Relaxed structures from a DFT study of the aqueous cleavage of the Si-N bond of Si(NHSiH3)(NH2)2-NHSiH3 (a cluster model of silicon nitride) by F⁻; 3 further explicit waters

They can include metastable forms and fragments. Learned potentials proposed many of the starting structures.

The reactants' complex (1 F, 18 H, 4 N, 3 O and 3 Si atoms, charge -1, singlet), relaxed in B3LYP-D4 in a continuum of water:
29
pbc="F F F"
N -1.84 0.648 -1.316
Si -0.211 0.786 -0.742
N -0.254 2.022 0.468
N 0.305 -0.695 -0.052
Si 1.7 -1.593 -0.513
N 0.918 1.144 -2.009
Si 2.326 2.141 -1.978
F -1.388 -1.642 2.137
O -3.357 -1.025 0.482
O 0.089 -3.671 2.756
O -1.382 0.894 2.891
H -2.335 1.525 -1.488
H -1.973 0.047 -2.131
H -0.722 2.896 0.223
H 0.633 2.247 0.919
H -0.262 -1.081 0.718
H 1.792 -2.78 0.377
H 2.963 -0.819 -0.377
H 1.647 -2.079 -1.918
H 0.706 0.723 -2.916
H 2.792 2.267 -0.576
H 3.401 1.535 -2.805
H 2.089 3.516 -2.501
H -2.88 -0.41 -0.125
H -2.655 -1.306 1.122
H -0.478 -2.885 2.511
H 0.812 -3.657 2.112
H -1.384 -0.071 2.665
H -1.049 1.322 2.067

The products' complex (1 F, 18 H, 4 N, 3 O and 3 Si atoms, charge -1, singlet), relaxed in B3LYP-D4 in a continuum of water:
29
pbc="F F F"
N -2.299 0.979 0.774
Si -1.11 0.406 -0.415
N -0.987 1.068 -2.025
N -0.196 -1.033 0.019
Si -0.584 -2.653 -0.368
N 2.692 1.212 -1.06
Si 3.042 -0.427 -1.526
F -2.367 -0.72 -1.041
O -1.86 -0.412 3.093
O 0.105 1.512 0.248
O 0.601 1.025 2.873
H -2.166 1.942 1.082
H -2.078 0.082 2.234
H -0.563 1.978 -2.174
H -1.689 0.861 -2.729
H 0.672 -0.889 0.527
H -1.811 -3.188 0.287
H 0.545 -3.507 0.109
H -0.726 -2.928 -1.826
H 3.322 1.628 -0.371
H 4.375 -0.606 -2.171
H 3.019 -1.27 -0.308
H 2.01 -0.867 -2.491
H -2.476 -0.056 3.75
H 2.573 1.879 -1.825
H 0.976 1.403 -0.194
H 0.449 1.224 1.909
H -3.274 0.857 0.504
H -0.192 0.502 3.115

An intermediate (1 F, 18 H, 4 N, 3 O and 3 Si atoms, charge -1, singlet), relaxed in B3LYP-D4 in a continuum of water:
29
pbc="F F F"
N 1.883 0.7 0.366
Si 0.042 0.745 0.274
N -0.145 -0.294 1.701
N -0.13 2.489 0.444
Si -1.599 3.376 0.462
N 0.014 0.008 -1.318
Si -1.373 -0.417 -2.23
F -1.784 0.721 0.168
O 3.007 -1.719 0.126
O 1.128 -3.544 -0.759
O -1.026 -2.75 0.836
H 2.32 1.237 -0.387
H 2.242 1.109 1.232
H -0.95 -0.078 2.288
H 0.675 -0.395 2.299
H 0.725 3.029 0.547
H -2.523 3.04 1.581
H -2.394 3.303 -0.794
H -1.237 4.815 0.64
H 0.908 -0.284 -1.706
H -0.889 -1.037 -3.5
H -2.264 -1.43 -1.594
H -2.237 0.728 -2.624
H 2.564 -0.795 0.245
H 3.316 -1.968 1.009
H 1.814 -2.902 -0.457
H 0.338 -3.306 -0.223
H -0.679 -1.853 1.148
H -1.746 -2.529 0.225

An intermediate (1 F, 18 H, 4 N, 3 O and 3 Si atoms, charge -1, singlet), relaxed in B3LYP-D4 in a continuum of water:
29
pbc="F F F"
N 1.316 0.728 -2.339
Si 0.778 0.964 -0.702
N 1.905 1.237 0.617
N -0.914 0.853 -0.303
Si -2.024 2.162 -0.259
N 0.956 -1.036 -0.398
Si 0.212 -2.15 -1.582
F 0.594 2.673 -0.961
O -2.411 -1.744 0.837
O -0.146 -1.668 2.048
O 0.468 0.708 3.04
H 1.53 1.557 -2.888
H 1.947 -0.027 -2.592
H 2.628 0.542 0.796
H 2.333 2.161 0.63
H -1.313 -0.032 0.009
H -2.229 2.832 -1.572
H -1.686 3.231 0.721
H -3.342 1.601 0.153
H 1.958 -1.254 -0.342
H -0.049 -3.445 -0.91
H 1.177 -2.357 -2.683
H -1.051 -1.584 -2.089
H -1.536 -1.756 1.371
H -3.028 -1.227 1.374
H 0.578 -1.27 0.573
H 0.171 -2.491 2.446
H 0.217 -0.225 2.763
H 0.96 1.022 2.24

A reactant or product on its own (12 H, 4 N and 3 Si atoms, singlet), relaxed in B3LYP-D4 in a continuum of water:
19
pbc="F F F"
N -2.078 -1.458 -0.126
Si -0.74 -0.382 -0.084
N -0.831 1.268 -0.572
N 0.408 -1.05 -1.188
Si 1.712 -0.251 -1.99
N -0.308 -0.267 1.584
Si 0.581 0.983 2.375
H -2.837 -1.35 0.543
H -2.434 -1.792 -1.02
H -0.946 1.498 -1.558
H -1.343 1.936 0
H 0.391 -2.064 -1.29
H 2.58 0.507 -1.05
H 2.537 -1.284 -2.667
H 1.243 0.717 -3.017
H -0.499 -1.092 2.153
H 1.868 1.288 1.695
H -0.177 2.261 2.452
H 0.874 0.532 3.76

A reactant or product on its own (1 F, 8 H, 3 N and 2 Si atoms, singlet), relaxed in B3LYP-D4 in a continuum of water:
14
pbc="F F F"
N 1.978 -0.869 -0.623
Si 0.96 0.347 0.002
N 0.68 -0.005 1.632
F 1.819 1.703 -0.305
N -0.572 0.676 -0.695
Si -2.114 -0.007 -0.296
H 1.685 -1.843 -0.571
H 2.507 -0.7 -1.476
H 1.382 -0.459 2.212
H -0.009 0.494 2.191
H -0.57 1.29 -1.511
H -3.07 0.368 -1.366
H -2.635 0.493 1.004
H -2.042 -1.488 -0.196
